Relaxed structures from a DFT study of S on Ir's site at the 1/2⟨110⟩ 60° dislocation in Ir (Fm-3m)

They can include metastable forms and reference structures, such as a clean host or a free molecule. Learned potentials proposed many of the starting structures, and made any amorphous part.

The defect in the dipole's cell (Ir629S), relaxed in PBEsol with the first 423 atoms held:
630
Lattice="41.2196 0 -0.6772 1.2199 26.5685 0.7014 0 0 8.1259" pbc="T T T"
Ir 24.336 1.26 -0.314
Ir 30.854 3.17 -0.224
Ir 26.027 3.374 -0.24
Ir 32.51 5.323 -0.163
Ir 27.737 5.492 -0.171
Ir 22.82 5.698 -0.175
Ir 40.429 3.069 -0.131
Ir 37.247 5.254 -0.142
Ir 34.148 7.5 -0.118
Ir 38.822 7.468 -0.115
Ir 29.502 7.641 -0.119
Ir 24.94 7.872 -0.109
Ir 20.484 8.04 -0.073
Ir 26.536 10.019 -0.053
Ir 16.011 7.983 0.024
Ir 21.998 10.23 -0.01
Ir 23.564 12.403 0.025
Ir 17.475 10.246 0.074
Ir 19.005 12.484 0.07
Ir 25.146 14.57 0.064
Ir 15.953 14.682 0.139
Ir 20.551 14.695 0.09
Ir 22.118 16.889 0.12
Ir 12.946 10.178 0.213
Ir 14.444 12.432 0.158
Ir 11.351 14.57 0.23
Ir 23.715 19.074 0.159
Ir 11.497 7.925 0.259
Ir 9.859 12.287 0.304
Ir 23.893 25.694 0.313
Ir 8.376 9.992 0.387
Ir 5.27 12.09 0.448
Ir 6.76 14.384 0.36
Ir 2.274 7.549 0.544
Ir 6.922 7.704 0.468
Ir 3.773 9.811 0.503
Ir 2.463 0.949 0.604
Ir 3.997 3.19 0.607
Ir 0.762 5.301 0.563
Ir 5.506 5.436 0.586
Ir 7.292 1.122 0.678
Ir 8.803 3.365 0.669
Ir 10.305 5.602 0.677
Ir 12.145 1.304 0.775
Ir 17.028 1.386 0.948
Ir 13.699 3.519 0.879
Ir 21.9 1.357 1.022
Ir 18.641 3.585 1.041
Ir 26.766 1.15 1.052
Ir 28.447 3.265 1.122
Ir 23.597 3.489 1.104
Ir 15.245 5.711 1.092
Ir 38.034 3.048 1.187
Ir 34.88 5.274 1.2
Ir 39.614 5.263 1.228
Ir 30.131 5.398 1.186
Ir 25.317 5.599 1.183
Ir 20.22 5.746 1.175
Ir 36.484 7.469 1.239
Ir 41.159 7.496 1.235
Ir 31.819 7.558 1.235
Ir 27.206 7.746 1.238
Ir 18.258 8.008 1.315
Ir 22.705 7.995 1.259
Ir 28.818 9.905 1.289
Ir 24.265 10.141 1.319
Ir 19.733 10.259 1.379
Ir 25.842 12.299 1.363
Ir 21.284 12.469 1.398
Ir 22.851 14.649 1.43
Ir 5.482 23.209 1.39
Ir 6.988 25.452 1.382
Ir 13.752 7.978 1.495
Ir 15.216 10.219 1.49
Ir 16.726 12.467 1.462
Ir 13.652 14.636 1.533
Ir 18.251 14.704 1.465
Ir 24.428 16.827 1.468
Ir 15.171 16.891 1.512
Ir 19.802 16.921 1.481
Ir 12.038 19.034 1.535
Ir 16.707 19.131 1.51
Ir 21.382 19.122 1.511
Ir 8.789 21.141 1.481
Ir 13.537 21.285 1.504
Ir 18.272 21.353 1.531
Ir 10.291 23.387 1.456
Ir 15.081 23.522 1.514
Ir 11.82 25.629 1.454
Ir 12.154 12.372 1.579
Ir 9.054 14.484 1.645
Ir 10.546 16.768 1.584
Ir 7.398 18.868 1.626
Ir 23.007 21.306 1.554
Ir 24.653 23.467 1.613
Ir 19.867 23.557 1.579
Ir 16.652 25.742 1.564
Ir 21.483 25.749 1.647
Ir 9.222 7.81 1.74
Ir 10.664 10.097 1.656
Ir 7.565 12.187 1.735
Ir 5.95 16.577 1.71
Ir 26.309 25.604 1.682
Ir 6.079 9.893 1.807
Ir 4.466 14.286 1.794
Ir 0.049 0.886 1.904
Ir 1.602 3.119 1.934
Ir 3.131 5.362 1.928
Ir 4.603 7.618 1.871
Ir 1.461 9.747 1.895
Ir 2.972 12.011 1.86
Ir 4.875 1.031 1.997
Ir 6.399 3.274 1.99
Ir 7.892 5.521 1.958
Ir 9.719 1.218 2.072
Ir 11.224 3.461 2.081
Ir 14.583 1.353 2.225
Ir 19.468 1.397 2.347
Ir 16.165 3.555 2.34
Ir 12.782 5.647 2.277
Ir 24.336 1.26 2.395
Ir 21.138 3.581 2.435
Ir 30.854 3.17 2.485
Ir 26.027 3.374 2.469
Ir 32.51 5.323 2.546
Ir 27.737 5.492 2.538
Ir 17.706 5.741 2.507
Ir 22.82 5.698 2.534
Ir 40.429 3.069 2.577
Ir 37.247 5.254 2.567
Ir 34.148 7.5 2.59
Ir 38.822 7.468 2.594
Ir 29.502 7.641 2.589
Ir 24.94 7.872 2.6
Ir 20.484 8.04 2.636
Ir 16.011 7.983 2.732
Ir 26.536 10.019 2.656
Ir 21.998 10.23 2.698
Ir 23.564 12.403 2.733
Ir 4.559 25.355 2.693
Ir 17.475 10.246 2.783
Ir 19.005 12.484 2.778
Ir 25.146 14.57 2.772
Ir 15.953 14.682 2.848
Ir 20.551 14.695 2.799
Ir 17.486 16.921 2.847
Ir 22.118 16.889 2.828
Ir 6.395 21.055 2.807
Ir 11.166 21.22 2.848
Ir 7.888 23.301 2.78
Ir 12.688 23.464 2.837
Ir 9.407 25.544 2.772
Ir 12.946 10.178 2.922
Ir 14.444 12.432 2.867
Ir 11.351 14.57 2.938
Ir 12.857 16.839 2.896
Ir 9.711 18.96 2.923
Ir 14.371 19.093 2.871
Ir 19.045 19.142 2.863
Ir 23.715 19.074 2.867
Ir 15.905 21.333 2.87
Ir 20.639 21.343 2.898
Ir 17.475 23.554 2.904
Ir 14.233 25.7 2.857
Ir 11.497 7.925 2.968
Ir 9.859 12.287 3.013
Ir 8.244 16.68 2.993
Ir 22.258 23.529 2.953
Ir 23.893 25.694 3.022
Ir 19.07 25.762 2.969
Ir 8.376 9.992 3.096
Ir 6.76 14.384 3.069
Ir 5.106 18.754 3.079
Ir 6.922 7.704 3.177
Ir 3.773 9.811 3.212
Ir 5.27 12.09 3.156
Ir 2.463 0.949 3.312
Ir 3.997 3.19 3.316
Ir 0.762 5.301 3.272
Ir 5.506 5.436 3.295
Ir 2.274 7.549 3.253
Ir 7.292 1.122 3.386
Ir 8.803 3.365 3.377
Ir 10.305 5.602 3.386
Ir 12.145 1.304 3.484
Ir 13.699 3.519 3.587
Ir 17.028 1.386 3.657
Ir 21.9 1.357 3.731
Ir 18.641 3.585 3.749
Ir 26.766 1.15 3.761
Ir 28.447 3.265 3.831
Ir 23.597 3.489 3.813
Ir 15.245 5.711 3.801
Ir 38.034 3.048 3.895
Ir 34.88 5.274 3.908
Ir 39.614 5.263 3.937
Ir 30.131 5.398 3.894
Ir 25.317 5.599 3.892
Ir 20.22 5.746 3.883
Ir 36.484 7.469 3.947
Ir 41.159 7.496 3.944
Ir 31.819 7.558 3.943
Ir 27.206 7.746 3.947
Ir 18.258 8.008 4.023
Ir 22.705 7.995 3.968
Ir 28.818 9.905 3.998
Ir 24.265 10.141 4.028
Ir 19.733 10.259 4.088
Ir 25.842 12.299 4.071
Ir 21.284 12.469 4.106
Ir 22.851 14.649 4.139
Ir 5.482 23.209 4.098
Ir 6.988 25.452 4.091
Ir 13.752 7.978 4.203
Ir 15.216 10.219 4.199
Ir 16.726 12.467 4.17
Ir 13.652 14.636 4.241
Ir 18.251 14.704 4.174
Ir 24.428 16.827 4.177
Ir 15.171 16.891 4.221
Ir 19.802 16.921 4.19
Ir 12.038 19.034 4.244
Ir 16.707 19.132 4.218
Ir 21.382 19.122 4.219
Ir 8.789 21.141 4.19
Ir 13.537 21.285 4.213
Ir 18.272 21.353 4.239
Ir 10.291 23.387 4.164
Ir 15.081 23.522 4.222
Ir 11.82 25.629 4.163
Ir 12.154 12.372 4.288
Ir 10.546 16.768 4.292
Ir 7.398 18.868 4.335
Ir 23.007 21.306 4.263
Ir 24.653 23.467 4.322
Ir 19.867 23.557 4.287
Ir 16.652 25.742 4.273
Ir 9.222 7.81 4.449
Ir 10.664 10.097 4.365
Ir 7.565 12.187 4.444
Ir 9.054 14.484 4.353
Ir 5.95 16.577 4.419
Ir 26.309 25.604 4.39
Ir 21.483 25.749 4.355
Ir 6.079 9.893 4.516
Ir 4.466 14.286 4.503
Ir 0.049 0.886 4.613
Ir 1.602 3.119 4.642
Ir 3.131 5.362 4.637
Ir 4.603 7.618 4.579
Ir 1.461 9.747 4.604
Ir 2.972 12.011 4.569
Ir 4.875 1.031 4.705
Ir 6.399 3.274 4.699
Ir 7.892 5.521 4.667
Ir 9.719 1.218 4.78
Ir 11.224 3.461 4.79
Ir 14.583 1.353 4.933
Ir 16.165 3.555 5.048
Ir 12.782 5.647 4.985
Ir 24.336 1.26 5.103
Ir 19.468 1.397 5.056
Ir 21.138 3.581 5.144
Ir 30.854 3.17 5.194
Ir 26.027 3.374 5.178
Ir 27.737 5.492 5.246
Ir 17.706 5.741 5.216
Ir 22.82 5.698 5.243
Ir 40.429 3.069 5.286
Ir 32.51 5.323 5.254
Ir 37.247 5.254 5.275
Ir 34.148 7.5 5.299
Ir 38.822 7.468 5.302
Ir 29.502 7.641 5.298
Ir 24.94 7.872 5.308
Ir 20.484 8.04 5.344
Ir 16.011 7.983 5.441
Ir 26.536 10.019 5.365
Ir 21.998 10.23 5.407
Ir 23.564 12.403 5.442
Ir 4.559 25.355 5.402
Ir 17.475 10.246 5.492
Ir 19.005 12.484 5.487
Ir 25.146 14.57 5.481
Ir 20.551 14.695 5.508
Ir 22.118 16.889 5.537
Ir 6.395 21.055 5.516
Ir 7.888 23.301 5.489
Ir 12.688 23.464 5.546
Ir 9.407 25.544 5.481
Ir 12.946 10.178 5.63
Ir 14.444 12.432 5.576
Ir 11.351 14.57 5.647
Ir 15.953 14.682 5.556
Ir 12.857 16.839 5.605
Ir 17.486 16.921 5.556
Ir 9.711 18.96 5.631
Ir 14.371 19.093 5.58
Ir 19.045 19.142 5.572
Ir 23.715 19.074 5.576
Ir 11.166 21.22 5.557
Ir 15.905 21.333 5.579
Ir 20.639 21.343 5.607
Ir 17.475 23.554 5.613
Ir 14.233 25.7 5.565
Ir 11.497 7.925 5.676
Ir 9.859 12.287 5.722
Ir 8.244 16.68 5.702
Ir 22.258 23.529 5.662
Ir 23.893 25.694 5.73
Ir 19.07 25.762 5.678
Ir 8.376 9.992 5.804
Ir 6.76 14.384 5.778
Ir 5.106 18.754 5.788
Ir 6.922 7.704 5.885
Ir 3.773 9.811 5.921
Ir 5.27 12.09 5.865
Ir 2.463 0.949 6.021
Ir 3.997 3.19 6.024
Ir 0.762 5.301 5.981
Ir 5.506 5.436 6.003
Ir 2.274 7.549 5.961
Ir 7.292 1.122 6.095
Ir 8.803 3.365 6.086
Ir 10.305 5.602 6.094
Ir 12.145 1.304 6.192
Ir 13.699 3.519 6.296
Ir 17.028 1.386 6.366
Ir 21.9 1.357 6.439
Ir 26.766 1.15 6.47
Ir 28.447 3.265 6.539
Ir 23.597 3.489 6.521
Ir 18.641 3.585 6.458
Ir 15.245 5.711 6.509
Ir 38.034 3.048 6.604
Ir 34.88 5.274 6.617
Ir 39.614 5.263 6.645
Ir 30.131 5.398 6.603
Ir 25.317 5.599 6.6
Ir 20.22 5.746 6.592
Ir 36.484 7.469 6.656
Ir 41.159 7.496 6.652
Ir 31.819 7.558 6.652
Ir 27.206 7.746 6.655
Ir 18.258 8.008 6.732
Ir 22.705 7.995 6.677
Ir 28.818 9.905 6.707
Ir 24.265 10.141 6.737
Ir 19.733 10.259 6.796
Ir 25.842 12.299 6.78
Ir 21.284 12.469 6.815
Ir 22.851 14.649 6.848
Ir 5.482 23.209 6.807
Ir 6.988 25.452 6.799
Ir 13.752 7.978 6.912
Ir 15.216 10.219 6.908
Ir 16.726 12.467 6.879
Ir 18.251 14.704 6.882
Ir 24.428 16.827 6.886
Ir 15.171 16.891 6.929
Ir 19.802 16.921 6.899
Ir 16.707 19.132 6.927
Ir 21.382 19.122 6.928
Ir 8.789 21.141 6.899
Ir 13.537 21.285 6.922
Ir 18.272 21.353 6.948
Ir 10.291 23.387 6.873
Ir 15.081 23.522 6.931
Ir 11.82 25.629 6.871
Ir 12.154 12.372 6.997
Ir 13.652 14.636 6.95
Ir 10.546 16.768 7.001
Ir 7.398 18.868 7.043
Ir 12.038 19.034 6.952
Ir 23.007 21.306 6.971
Ir 24.653 23.467 7.03
Ir 19.867 23.557 6.996
Ir 16.652 25.742 6.982
Ir 10.664 10.097 7.074
Ir 9.054 14.484 7.062
Ir 5.95 16.577 7.128
Ir 26.309 25.604 7.099
Ir 21.483 25.749 7.064
Ir 9.222 7.81 7.158
Ir 6.079 9.893 7.224
Ir 7.565 12.187 7.153
Ir 4.466 14.286 7.211
Ir 0.049 0.886 7.322
Ir 3.131 5.362 7.346
Ir 4.603 7.618 7.288
Ir 1.461 9.747 7.313
Ir 2.972 12.011 7.277
Ir 4.875 1.031 7.414
Ir 1.602 3.119 7.351
Ir 6.399 3.274 7.407
Ir 7.892 5.521 7.376
Ir 9.719 1.218 7.489
Ir 11.224 3.461 7.498
Ir 14.583 1.353 7.642
Ir 12.782 5.647 7.694
Ir 19.468 1.397 7.765
Ir 16.165 3.555 7.757
Ir 21.138 3.581 7.852
Ir 17.706 5.741 7.925
Ir 4.559 25.355 8.11
Ir 6.395 21.055 8.225
Ir 7.888 23.301 8.198
Ir 9.407 25.544 8.19
Ir 12.857 16.839 8.313
Ir 17.486 16.921 8.265
Ir 9.711 18.96 8.34
Ir 14.371 19.093 8.289
Ir 19.045 19.142 8.28
Ir 11.166 21.22 8.266
Ir 15.905 21.333 8.287
Ir 20.639 21.343 8.316
Ir 12.688 23.464 8.254
Ir 17.475 23.554 8.321
Ir 14.233 25.7 8.274
Ir 8.244 16.68 8.411
Ir 22.258 23.529 8.371
Ir 19.07 25.762 8.387
Ir 5.106 18.754 8.497
Ir 34.021 0.872 -0.252
Ir 29.19 1.042 -0.29
Ir 38.842 0.849 -0.187
Ir 35.643 3.057 -0.19
Ir 35.734 9.689 -0.088
Ir 40.366 9.701 -0.113
Ir 31.111 9.807 -0.073
Ir 37.293 11.892 -0.067
Ir 38.822 14.126 -0.06
Ir 40.336 16.373 -0.083
Ir 41.8 18.623 -0.06
Ir 32.692 11.974 -0.039
Ir 28.119 12.184 -0.008
Ir 34.266 14.146 -0.006
Ir 29.709 14.354 0.033
Ir 35.818 16.337 0.017
Ir 31.3 16.519 0.08
Ir 26.731 16.742 0.107
Ir 32.938 18.649 0.123
Ir 37.274 18.576 0.067
Ir 28.349 18.902 0.16
Ir 30.159 21.049 0.205
Ir 25.384 21.239 0.206
Ir 35.094 20.764 0.267
Ir 40.246 20.88 0.279
Ir 31.898 23.169 0.289
Ir 27.053 23.379 0.271
Ir 28.73 25.498 0.339
Ir 3.66 16.479 0.443
Ir 36.798 22.988 0.359
Ir 38.452 25.202 0.437
Ir 33.594 25.283 0.387
Ir 0.67 11.952 0.55
Ir 2.171 14.211 0.512
Ir 41.787 23.073 0.478
Ir 36.429 0.845 1.127
Ir 31.607 0.946 1.086
Ir 33.252 3.097 1.147
Ir 41.103 14.158 1.249
Ir 33.419 9.734 1.274
Ir 38.052 9.678 1.257
Ir 34.99 11.918 1.304
Ir 39.591 11.91 1.261
Ir 30.404 12.081 1.332
Ir 36.544 14.107 1.324
Ir 38.061 16.35 1.318
Ir 3.971 20.984 1.346
Ir 2.134 25.279 1.274
Ir 31.984 14.226 1.368
Ir 27.431 14.468 1.404
Ir 33.572 16.366 1.394
Ir 29.023 16.634 1.447
Ir 39.531 18.614 1.387
Ir 30.651 18.789 1.501
Ir 26.042 18.999 1.514
Ir 32.531 20.933 1.558
Ir 37.805 20.86 1.6
Ir 27.766 21.152 1.567
Ir 29.466 23.277 1.632
Ir 34.323 23.057 1.697
Ir 31.156 25.39 1.707
Ir 39.34 23.049 1.756
Ir 36.025 25.215 1.762
Ir 1.381 16.41 1.882
Ir 2.832 18.653 1.853
S 35.095 19.093 1.913
Ir 40.919 25.245 1.855
Ir 29.188 1.043 2.418
Ir 1.484 20.936 2.443
Ir 34.019 0.873 2.457
Ir 38.855 0.86 2.523
Ir 35.643 3.056 2.518
Ir 35.734 9.689 2.621
Ir 40.367 9.7 2.596
Ir 31.111 9.806 2.634
Ir 37.293 11.889 2.638
Ir 38.822 14.128 2.646
Ir 40.329 16.374 2.624
Ir 41.793 18.623 2.647
Ir 32.689 11.971 2.674
Ir 28.12 12.185 2.7
Ir 34.263 14.142 2.702
Ir 29.711 14.354 2.742
Ir 35.812 16.3 2.709
Ir 37.243 18.537 2.706
Ir 3.048 23.116 2.67
Ir 31.299 16.506 2.78
Ir 26.733 16.742 2.815
Ir 32.941 18.629 2.779
Ir 28.355 18.903 2.864
Ir 30.166 21.049 2.923
Ir 25.381 21.239 2.916
Ir 40.245 20.883 2.991
Ir 31.892 23.161 2.998
Ir 27.055 23.379 2.981
Ir 28.731 25.498 3.049
Ir 35.287 20.996 3.092
Ir 36.908 23.048 3.065
Ir 38.486 25.229 3.148
Ir 33.589 25.286 3.094
Ir 2.171 14.211 3.222
Ir 3.662 16.478 3.152
Ir 41.789 23.074 3.19
Ir 0.671 11.952 3.259
Ir 36.434 0.847 3.836
Ir 31.609 0.941 3.795
Ir 33.252 3.096 3.856
Ir 33.419 9.734 3.982
Ir 38.051 9.681 3.968
Ir 34.99 11.911 4.012
Ir 39.591 11.91 3.969
Ir 30.4 12.072 4.042
Ir 36.546 14.108 4.033
Ir 41.102 14.159 3.956
Ir 38.066 16.354 4.037
Ir 2.134 25.279 3.984
Ir 31.987 14.237 4.076
Ir 27.433 14.468 4.112
Ir 33.568 16.391 4.101
Ir 39.515 18.61 4.068
Ir 3.968 20.984 4.056
Ir 29.023 16.633 4.155
Ir 30.659 18.784 4.188
Ir 26.047 19 4.223
Ir 35.098 18.57 4.257
Ir 32.639 20.94 4.266
Ir 37.799 20.851 4.302
Ir 27.761 21.149 4.276
Ir 29.463 23.273 4.342
Ir 34.315 23.095 4.421
Ir 31.152 25.39 4.416
Ir 39.325 23.047 4.467
Ir 36.033 25.219 4.467
Ir 1.38 16.412 4.59
Ir 2.832 18.652 4.558
Ir 40.911 25.241 4.564
Ir 29.187 1.043 5.127
Ir 34.021 0.874 5.167
Ir 38.849 0.855 5.233
Ir 35.643 3.056 5.228
Ir 1.475 20.931 5.151
Ir 35.735 9.688 5.329
Ir 40.367 9.701 5.304
Ir 31.113 9.808 5.343
Ir 37.288 11.909 5.347
Ir 40.333 16.373 5.327
Ir 32.691 11.979 5.382
Ir 28.118 12.183 5.41
Ir 34.265 14.148 5.413
Ir 38.825 14.128 5.356
Ir 35.826 16.336 5.439
Ir 41.768 18.625 5.363
Ir 3.043 23.114 5.378
Ir 29.712 14.354 5.451
Ir 31.296 16.513 5.492
Ir 26.733 16.743 5.522
Ir 37.315 18.568 5.515
Ir 32.871 18.651 5.561
Ir 28.383 18.904 5.575
Ir 30.175 21.046 5.624
Ir 25.376 21.239 5.625
Ir 35.188 20.888 5.726
Ir 40.235 20.883 5.698
Ir 31.89 23.164 5.704
Ir 27.052 23.378 5.689
Ir 36.83 23.014 5.78
Ir 33.595 25.287 5.814
Ir 28.73 25.498 5.757
Ir 2.171 14.212 5.93
Ir 3.66 16.478 5.861
Ir 41.785 23.071 5.898
Ir 38.464 25.214 5.859
Ir 0.671 11.951 5.968
Ir 36.431 0.845 6.545
Ir 31.607 0.947 6.503
Ir 33.251 3.097 6.565
Ir 33.42 9.733 6.691
Ir 38.051 9.679 6.673
Ir 34.991 11.913 6.721
Ir 39.591 11.909 6.676
Ir 30.399 12.071 6.748
Ir 36.547 14.103 6.739
Ir 41.102 14.159 6.666
Ir 38.082 16.341 6.743
Ir 2.131 25.277 6.693
Ir 31.984 14.235 6.789
Ir 27.432 14.469 6.821
Ir 33.564 16.393 6.829
Ir 39.534 18.62 6.822
Ir 3.975 20.984 6.765
Ir 29.02 16.633 6.867
Ir 35.099 18.51 6.854
Ir 30.647 18.788 6.933
Ir 26.048 19 6.926
Ir 32.606 20.943 6.97
Ir 37.776 20.855 7.004
Ir 27.772 21.151 6.982
Ir 29.47 23.276 7.05
Ir 34.347 23.046 7.125
Ir 31.156 25.391 7.121
Ir 39.318 23.038 7.174
Ir 36.028 25.213 7.179
Ir 1.379 16.411 7.297
Ir 2.829 18.655 7.261
Ir 40.909 25.24 7.273
Ir 1.493 20.938 7.861
Ir 3.054 23.117 8.088
